Relaxed structures: Pm-3m YMg(100) on Fddd TiSi2(111)

8 cells of YMg(100) on 5 of TiSi2(111), with [001] along [2-1-1]; the film is strained by +0.5% and −3.3% in the plane and +1.9% along its normal. The learned potential PET-MAD placed the film on the substrate, for up to three pairs of terminations. DFT then relaxed up to 6 Å on each side of the interface, with the rest of the substrate held and the rest of the film rigid, and the same atoms of each slab alone.

The interface (32 Mg, 80 Si, 40 Ti and 32 Y atoms), relaxed in r2SCAN+rVV10:
184
Lattice="5.956 4.729 0 -11.8704 9.4581 0 0 0 43.2" pbc="T T F"
Si -1.162 3.969 7.029
Si 3.594 3.969 7.029
Si -9.476 8.698 7.029
Si -4.719 8.698 7.029
Si 0.037 8.698 7.029
Si 0.135 2.034 7.607
Si -8.179 6.763 7.607
Si -3.422 6.763 7.607
Si 1.334 6.763 7.607
Si -6.979 11.492 7.607
Ti -3.495 4.309 7.952
Ti 1.262 4.31 7.952
Ti -7.052 9.039 7.952
Ti -2.296 9.039 7.952
Ti -5.852 13.768 7.952
Ti -5.877 6.267 8.752
Ti -1.121 6.267 8.752
Ti 3.636 6.267 8.752
Ti -9.434 10.996 8.752
Ti -4.678 10.996 8.752
Si -1.075 3.755 9.363
Si 3.681 3.755 9.363
Si -9.389 8.484 9.363
Si -4.632 8.484 9.363
Si 0.124 8.484 9.363
Si 0.089 0.939 10.094
Si -3.468 5.668 10.094
Si 1.288 5.668 10.094
Si -7.025 10.397 10.094
Si -2.269 10.397 10.094
Si -3.538 3.168 10.366
Si 1.218 3.168 10.366
Si -7.095 7.897 10.366
Si -2.339 7.897 10.366
Si -5.896 12.626 10.366
Si -5.939 5.143 11.34
Si -1.183 5.144 11.34
Si 3.573 5.144 11.34
Si -9.496 9.873 11.34
Si -4.74 9.873 11.34
Ti -1.125 2.582 11.65
Ti -4.682 7.311 11.65
Ti 0.074 7.311 11.65
Ti -8.239 12.04 11.65
Ti -3.483 12.04 11.65
Ti -3.515 4.511 12.556
Ti 1.241 4.511 12.556
Ti -7.072 9.24 12.556
Ti -2.316 9.24 12.556
Ti -5.873 13.969 12.556
Si 1.262 1.989 12.88
Si -7.052 6.718 12.88
Si -2.295 6.718 12.88
Si 2.461 6.718 12.88
Si -5.852 11.447 12.88
Si -1.116 3.903 13.81
Si 3.64 3.903 13.81
Si -9.43 8.632 13.81
Si -4.673 8.632 13.81
Si 0.083 8.632 13.81
Si -1.179 1.402 14.09
Si -4.736 6.131 14.09
Si 0.021 6.131 14.09
Si -8.293 10.86 14.09
Si -3.536 10.86 14.09
Si -3.557 3.315 15.019
Si 1.2 3.315 15.019
Si -7.114 8.044 15.019
Si -2.357 8.044 15.019
Si -5.914 12.773 15.019
Ti -2.337 5.522 15.344
Ti 2.42 5.522 15.344
Ti -10.65 10.251 15.344
Ti -5.894 10.251 15.344
Ti -1.137 10.251 15.344
Ti -1.174 2.7 16.255
Ti -4.723 7.447 16.28
Ti 0.028 7.438 16.266
Ti -8.283 12.163 16.271
Ti -3.509 12.162 16.29
Si -4.682 4.91 16.569
Si 0.058 4.896 16.572
Si 4.83 4.904 16.614
Si -8.256 9.66 16.646
Si -3.493 9.661 16.66
Si 1.235 2.12 17.514
Si 2.438 6.815 17.532
Si -5.832 11.611 17.491
Si -7.049 6.887 17.55
Si -2.325 6.86 17.559
Si -2.374 4.309 17.797
Si 2.392 4.299 17.81
Si -10.659 9.051 17.801
Si -5.932 9.078 17.792
Si -1.181 9.063 17.799
Si 0.026 6.201 18.628
Si -1.28 1.561 18.67
Si -4.719 6.232 18.655
Si -8.388 11.035 18.84
Si -3.517 10.989 18.924
Ti 0.022 3.732 19.149
Ti 1.234 8.428 19.089
Ti -7.075 13.231 19.116
Ti -8.286 8.519 19.182
Ti -3.493 8.419 19.368
Ti -5.96 10.558 19.823
Ti 1.086 0.963 19.855
Ti -2.324 5.514 19.925
Ti 2.409 5.534 19.931
Ti -6.958 5.652 19.902
Si -1.073 7.803 20.211
Si -6.049 8.09 20.3
Si -4.629 12.615 20.482
Si 2.376 3.029 20.581
Si -2.464 3.091 20.654
Si -1.053 1.053 21.153
Si 0.149 5.948 21.174
Si -4.627 6.474 21.217
Si -7.373 9.663 21.636
Si -2.047 9.171 21.837
Y 0.883 8.662 22.317
Y -6.958 12.502 22.283
Y -0.047 3.436 22.412
Y -4.661 9.455 22.579
Y -9.94 9.906 22.634
Y -7.525 7.053 22.669
Y -2.253 6.506 22.752
Y 2.684 5.805 22.906
Mg -4.938 6.644 24.545
Mg -7.256 9.78 24.527
Mg -0.573 0.806 24.617
Mg -1.927 9.105 24.579
Mg -4.319 12.048 24.623
Mg 2.446 3.084 24.654
Mg -2.686 3.773 24.652
Mg 0.166 6.101 24.703
Y -0.135 3.435 26.522
Y -7.578 7.04 26.502
Y 0.622 8.775 26.494
Y -4.617 9.353 26.482
Y -6.838 12.334 26.539
Y 2.812 5.811 26.597
Y -2.392 6.434 26.596
Y -9.814 9.939 26.562
Mg -0.537 0.796 28.464
Mg 2.441 3.161 28.464
Mg -2.76 3.752 28.464
Mg 0.218 6.117 28.464
Mg -4.983 6.708 28.464
Mg -2.005 9.072 28.464
Mg -7.206 9.663 28.464
Mg -4.228 12.028 28.464
Y -0.159 3.457 30.402
Y 2.819 5.821 30.402
Y -2.382 6.412 30.402
Y -7.584 7.003 30.402
Y 0.595 8.777 30.402
Y -4.606 9.368 30.402
Y -9.807 9.959 30.402
Y -6.829 12.323 30.402
Mg -0.534 0.796 32.313
Mg 2.444 3.161 32.313
Mg -2.757 3.752 32.313
Mg 0.221 6.117 32.313
Mg -4.981 6.708 32.313
Mg -2.003 9.072 32.313
Mg -7.204 9.663 32.313
Mg -4.226 12.028 32.313
Y -0.159 3.454 34.258
Y 2.819 5.819 34.258
Y -2.382 6.41 34.258
Y -7.583 7.001 34.258
Y 0.596 8.774 34.258
Y -4.605 9.366 34.258
Y -9.806 9.957 34.258
Y -6.828 12.321 34.258
Mg -0.534 0.794 36.24
Mg 2.444 3.159 36.24
Mg -2.757 3.75 36.24
Mg 0.221 6.114 36.24
Mg -4.98 6.705 36.24
Mg -2.002 9.07 36.24
Mg -7.203 9.661 36.24
Mg -4.225 12.026 36.24

The strained slab of Pm-3m YMg(100) alone (32 Mg and 32 Y atoms), relaxed in r2SCAN+rVV10:
64
Lattice="5.956 4.729 0 -11.8704 9.4581 0 0 0 26.88" pbc="T T F"
Y -0.142 3.462 6.706
Y 2.837 5.826 6.706
Y -2.365 6.418 6.706
Y -7.566 7.009 6.706
Y 0.613 8.782 6.706
Y -4.588 9.373 6.706
Y -9.789 9.964 6.706
Y -6.811 12.329 6.706
Mg -0.519 0.802 8.544
Mg 2.459 3.166 8.544
Mg -2.742 3.757 8.544
Mg 0.236 6.122 8.544
Mg -4.965 6.713 8.544
Mg -1.987 9.077 8.544
Mg -7.188 9.668 8.544
Mg -4.21 12.033 8.544
Y -0.142 3.462 10.466
Y 2.836 5.826 10.466
Y -2.365 6.418 10.466
Y -7.566 7.009 10.466
Y 0.613 8.782 10.466
Y -4.588 9.373 10.466
Y -9.789 9.964 10.466
Y -6.811 12.329 10.466
Mg -0.519 0.802 12.414
Mg 2.459 3.166 12.414
Mg -2.743 3.757 12.414
Mg 0.235 6.122 12.414
Mg -4.966 6.713 12.414
Mg -1.988 9.077 12.414
Mg -7.189 9.668 12.414
Mg -4.211 12.033 12.414
Y -0.142 3.462 14.352
Y 2.836 5.826 14.352
Y -2.365 6.417 14.352
Y -7.566 7.008 14.352
Y 0.613 8.782 14.352
Y -4.588 9.373 14.352
Y -9.789 9.964 14.352
Y -6.811 12.329 14.352
Mg -0.517 0.801 16.263
Mg 2.461 3.166 16.263
Mg -2.74 3.757 16.263
Mg 0.238 6.122 16.263
Mg -4.963 6.713 16.263
Mg -1.985 9.077 16.263
Mg -7.186 9.668 16.263
Mg -4.208 12.033 16.263
Y -0.141 3.459 18.208
Y 2.837 5.824 18.208
Y -2.364 6.415 18.208
Y -7.565 7.006 18.208
Y 0.614 8.78 18.208
Y -4.587 9.371 18.208
Y -9.789 9.962 18.208
Y -6.811 12.326 18.208
Mg -0.516 0.799 20.19
Mg 2.462 3.164 20.19
Mg -2.739 3.755 20.19
Mg 0.239 6.12 20.19
Mg -4.963 6.711 20.19
Mg -1.985 9.075 20.19
Mg -7.186 9.666 20.19
Mg -4.208 12.031 20.19

The interface (32 Mg, 80 Si, 40 Ti and 32 Y atoms), relaxed in r2SCAN+rVV10:
184
Lattice="5.956 4.729 0 -11.8704 9.4581 0 0 0 43.2" pbc="T T F"
Si -1.162 3.969 7.35
Si 3.594 3.969 7.35
Si -9.476 8.698 7.35
Si -4.719 8.698 7.35
Si 0.037 8.698 7.35
Si 0.135 2.034 7.928
Si -8.179 6.763 7.928
Si -3.422 6.763 7.928
Si 1.334 6.763 7.928
Si -6.979 11.492 7.928
Ti -3.495 4.309 8.273
Ti 1.262 4.31 8.273
Ti -7.052 9.039 8.273
Ti -2.296 9.039 8.273
Ti -5.852 13.768 8.273
Ti -5.877 6.267 9.073
Ti -1.121 6.267 9.073
Ti 3.636 6.267 9.073
Ti -9.434 10.996 9.073
Ti -4.678 10.996 9.073
Si -1.075 3.755 9.684
Si 3.681 3.755 9.684
Si -9.389 8.484 9.684
Si -4.632 8.484 9.684
Si 0.124 8.484 9.684
Si 0.089 0.939 10.415
Si -3.468 5.668 10.415
Si 1.288 5.668 10.415
Si -7.025 10.397 10.415
Si -2.269 10.397 10.415
Si -3.538 3.168 10.687
Si 1.218 3.168 10.687
Si -7.095 7.897 10.687
Si -2.339 7.897 10.687
Si -5.896 12.626 10.687
Si -5.939 5.143 11.661
Si -1.183 5.144 11.661
Si 3.573 5.144 11.661
Si -9.496 9.873 11.661
Si -4.74 9.873 11.661
Ti -1.125 2.582 11.971
Ti -4.682 7.311 11.971
Ti 0.074 7.311 11.971
Ti -8.239 12.04 11.971
Ti -3.483 12.04 11.971
Ti -3.515 4.511 12.877
Ti 1.241 4.511 12.877
Ti -7.072 9.24 12.877
Ti -2.316 9.24 12.877
Ti -5.873 13.969 12.877
Si 1.262 1.989 13.202
Si -7.052 6.718 13.202
Si -2.295 6.718 13.202
Si 2.461 6.718 13.202
Si -5.852 11.447 13.202
Si -1.116 3.903 14.131
Si 3.64 3.903 14.131
Si -9.43 8.632 14.131
Si -4.673 8.632 14.131
Si 0.083 8.632 14.131
Si -1.179 1.402 14.411
Si -4.736 6.131 14.411
Si 0.021 6.131 14.411
Si -8.293 10.86 14.411
Si -3.536 10.86 14.411
Si -3.557 3.315 15.341
Si 1.2 3.315 15.341
Si -7.114 8.044 15.341
Si -2.357 8.044 15.341
Si -5.914 12.773 15.341
Ti -2.337 5.522 15.665
Ti 2.42 5.522 15.665
Ti -10.65 10.251 15.665
Ti -5.894 10.251 15.665
Ti -1.137 10.251 15.665
Ti -1.165 2.719 16.584
Ti -4.724 7.432 16.596
Ti 0.039 7.444 16.605
Ti -8.285 12.172 16.582
Ti -3.526 12.159 16.584
Si -4.692 4.912 16.925
Si 0.075 4.913 16.927
Si 4.809 4.917 16.869
Si -8.26 9.645 16.894
Si -3.504 9.644 16.932
Si -5.892 11.568 17.84
Si 1.256 2.125 17.86
Si -7.109 6.844 17.853
Si -2.304 6.859 17.869
Si 2.459 6.865 17.879
Si 2.369 4.336 18.117
Si -2.38 4.373 18.095
Si -10.706 9.036 18.078
Si -5.956 9.038 18.088
Si -1.193 9.073 18.145
Si -1.122 1.49 18.949
Si 0.063 6.248 19.042
Si -4.795 6.258 19.018
Si -8.316 10.968 18.999
Si -3.585 10.951 19.08
Ti -8.36 8.472 19.405
Ti -7.139 13.199 19.376
Ti -4.747 3.783 19.499
Ti -3.563 8.43 19.472
Ti 0.043 3.732 19.553
Ti -10.639 10.221 20.226
Ti -5.987 10.283 20.208
Si -2.39 3.132 20.341
Ti 2.526 5.543 20.303
Ti -2.297 5.622 20.311
Ti -1.25 10.371 20.322
Si -4.889 12.487 20.536
Si 2.389 3.046 20.612
Si -6.017 7.822 20.558
Si -1.086 7.826 20.595
Si -1.032 1.45 21.454
Si -4.598 5.819 21.496
Si 0.273 5.758 21.535
Si -8.233 10.437 21.51
Si -3.641 9.984 21.564
Mg 4.367 3.739 22.409
Mg -8.834 7.927 22.361
Mg 2.007 7.479 22.487
Mg -2.888 7.579 22.487
Mg -1.261 4.101 22.671
Mg 1.223 1.748 22.82
Mg -0.456 9.423 22.868
Mg -5.599 11.007 22.852
Y -5.806 7.854 23.609
Y 1.646 4.474 24.189
Y -0.596 6.89 24.439
Y -2.977 10.205 24.414
Y -1.458 1.751 24.508
Y -3.703 5.023 24.495
Y -8.118 10.723 24.522
Y -5.085 13.272 24.786
Mg 1.193 1.82 26.342
Mg -1.026 4.426 26.346
Mg -6.307 5.165 26.253
Mg -3.329 7.598 26.294
Mg -8.279 8.045 26.299
Mg -5.523 10.354 26.299
Mg 4.045 3.92 26.421
Mg 1.947 6.963 26.381
Y -1.424 1.899 28.281
Y 1.554 4.263 28.281
Y -3.647 4.854 28.281
Y -0.669 7.219 28.281
Y -5.871 7.81 28.281
Y -2.893 10.175 28.281
Y -8.094 10.766 28.281
Y -5.116 13.13 28.281
Mg 1.176 1.603 30.219
Mg 4.154 3.968 30.219
Mg -1.047 4.559 30.219
Mg -6.248 5.15 30.219
Mg 1.931 6.923 30.219
Mg -3.27 7.515 30.219
Mg -8.471 8.106 30.219
Mg -5.493 10.47 30.219
Y -1.426 1.9 32.144
Y 1.552 4.264 32.144
Y -3.649 4.855 32.144
Y -0.671 7.22 32.144
Y -5.872 7.811 32.144
Y -2.894 10.175 32.144
Y -8.095 10.767 32.144
Y -5.117 13.131 32.144
Mg 1.178 1.605 34.075
Mg 4.156 3.97 34.075
Mg -1.045 4.561 34.075
Mg -6.246 5.152 34.075
Mg 1.933 6.925 34.075
Mg -3.268 7.516 34.075
Mg -8.469 8.107 34.075
Mg -5.491 10.472 34.075
Y -1.423 1.898 35.943
Y 1.555 4.262 35.943
Y -3.646 4.853 35.943
Y -0.668 7.218 35.943
Y -5.869 7.809 35.943
Y -2.891 10.174 35.943
Y -8.092 10.765 35.943
Y -5.114 13.129 35.943

The strained slab of Pm-3m YMg(100) alone (32 Mg and 32 Y atoms), relaxed in r2SCAN+rVV10:
64
Lattice="5.956 4.729 0 -11.8704 9.4581 0 0 0 26.88" pbc="T T F"
Mg 1.102 1.582 6.639
Mg 4.071 3.942 6.639
Mg -1.132 4.538 6.637
Mg -6.332 5.123 6.638
Mg 1.85 6.91 6.639
Mg -3.348 7.499 6.637
Mg -8.56 8.088 6.64
Mg -5.572 10.454 6.64
Y -1.506 1.88 8.667
Y 1.471 4.243 8.668
Y -3.73 4.836 8.668
Y -0.752 7.199 8.67
Y -5.952 7.79 8.668
Y -2.974 10.154 8.668
Y -8.175 10.746 8.671
Y -5.198 13.111 8.672
Mg 1.093 1.585 10.617
Mg 4.071 3.95 10.616
Mg -1.13 4.539 10.616
Mg -6.33 5.131 10.616
Mg 1.849 6.904 10.615
Mg -3.353 7.496 10.617
Mg -8.553 8.086 10.616
Mg -5.575 10.45 10.616
Y -1.508 1.88 12.528
Y 1.47 4.244 12.528
Y -3.731 4.835 12.528
Y -0.753 7.2 12.528
Y -5.954 7.791 12.528
Y -2.976 10.156 12.528
Y -8.177 10.747 12.528
Y -5.199 13.111 12.528
Mg 1.093 1.584 14.466
Mg 4.071 3.949 14.466
Mg -1.13 4.54 14.466
Mg -6.331 5.131 14.466
Mg 1.848 6.904 14.466
Mg -3.353 7.495 14.466
Mg -8.554 8.086 14.466
Mg -5.576 10.451 14.466
Y -1.51 1.881 16.391
Y 1.468 4.245 16.391
Y -3.733 4.836 16.391
Y -0.755 7.201 16.391
Y -5.956 7.792 16.391
Y -2.978 10.156 16.391
Y -8.179 10.747 16.391
Y -5.201 13.112 16.391
Mg 1.094 1.586 18.322
Mg 4.072 3.95 18.322
Mg -1.129 4.542 18.322
Mg -6.33 5.133 18.322
Mg 1.849 6.906 18.322
Mg -3.352 7.497 18.322
Mg -8.553 8.088 18.322
Mg -5.575 10.453 18.322
Y -1.506 1.879 20.19
Y 1.472 4.243 20.19
Y -3.729 4.834 20.19
Y -0.751 7.199 20.19
Y -5.953 7.79 20.19
Y -2.974 10.155 20.19
Y -8.176 10.746 20.19
Y -5.198 13.11 20.19
